Relaxed surfaces of TiWC2 (P63/mmc)

Miller indices refer to the conventional cell with roughly a = 3.0 Å, c = 10.5 Å. A slab's termination, or an adsorbate's site, needn't be the most stable one. Unless it was free, the lattice is the bulk crystal's, which may come from another functional.

A (10-10) slab with H added as an adsorbate (C24HTi12W12), relaxed in RPBE with the first 32 atoms held:
49
Lattice="6.0758 0 0 0 10.3511 0 0 0 23.5097" pbc="T T F"
W 1.519 7.763 6.39
W 4.557 7.763 6.39
C 0 6.414 6.99
C 3.038 6.414 6.99
C 0 9.112 6.99
C 3.038 9.112 6.99
Ti 1.519 5.211 7.955
Ti 4.557 5.211 7.955
Ti 1.519 10.316 7.955
Ti 4.557 10.316 7.955
C 0 1.283 8.697
C 3.038 1.283 8.697
C 0 3.892 8.697
C 3.038 3.892 8.697
W 0 7.763 8.819
W 3.038 7.763 8.819
W 1.519 2.588 9.545
W 4.557 2.588 9.545
C 1.519 6.439 9.65
C 4.557 6.439 9.65
C 1.519 9.087 9.65
C 4.557 9.087 9.65
Ti 0 0 10.505
Ti 3.038 0 10.505
Ti 0 5.176 10.505
Ti 3.038 5.176 10.505
C 1.519 1.264 11.359
C 4.557 1.264 11.359
C 1.519 3.912 11.359
C 4.557 3.912 11.359
W 1.519 7.763 11.465
W 4.557 7.763 11.465
W 3.05 2.588 12.188
W 6.063 2.588 12.188
C 0 6.458 12.314
C 3.038 6.458 12.314
C 0 9.069 12.314
C 3.038 9.069 12.314
Ti 4.557 0.041 13.048
Ti 4.557 5.135 13.048
Ti 1.519 0.044 13.054
Ti 1.519 5.131 13.054
C 0.009 1.257 14.008
C 3.029 1.258 14.008
C 0.009 3.919 14.008
C 3.029 3.919 14.008
W 4.557 2.588 14.616
W 1.518 2.588 14.7
H 1.514 2.592 16.478

A (10-10) slab with H added as an adsorbate (C24HTi12W12), relaxed in RPBE with the first 32 atoms held:
49
Lattice="6.0758 0 0 0 10.3511 0 0 0 23.5097" pbc="T T F"
W 1.519 7.763 6.39
W 4.557 7.763 6.39
C 0 6.414 6.99
C 3.038 6.414 6.99
C 0 9.112 6.99
C 3.038 9.112 6.99
Ti 1.519 5.211 7.955
Ti 4.557 5.211 7.955
Ti 1.519 10.316 7.955
Ti 4.557 10.316 7.955
C 0 1.283 8.697
C 3.038 1.283 8.697
C 0 3.892 8.697
C 3.038 3.892 8.697
W 0 7.763 8.819
W 3.038 7.763 8.819
W 1.519 2.588 9.545
W 4.557 2.588 9.545
C 1.519 6.439 9.65
C 4.557 6.439 9.65
C 1.519 9.087 9.65
C 4.557 9.087 9.65
Ti 0 0 10.505
Ti 3.038 0 10.505
Ti 0 5.176 10.505
Ti 3.038 5.176 10.505
C 1.519 1.264 11.359
C 4.557 1.264 11.359
C 1.519 3.912 11.359
C 4.557 3.912 11.359
W 1.519 7.763 11.465
W 4.557 7.763 11.465
W 0 2.588 12.192
W 3.038 2.588 12.175
C 0 6.456 12.317
C 3.038 6.457 12.315
C 0 9.07 12.317
C 3.038 9.07 12.315
Ti 1.524 0.047 13.052
Ti 4.552 0.047 13.052
Ti 1.524 5.128 13.052
Ti 4.552 5.128 13.052
C 0 1.235 13.959
C 3.038 1.304 14.027
C 0 3.941 13.959
C 3.038 3.872 14.027
W 1.427 2.588 14.687
W 4.649 2.588 14.687
H 0 2.588 16.093
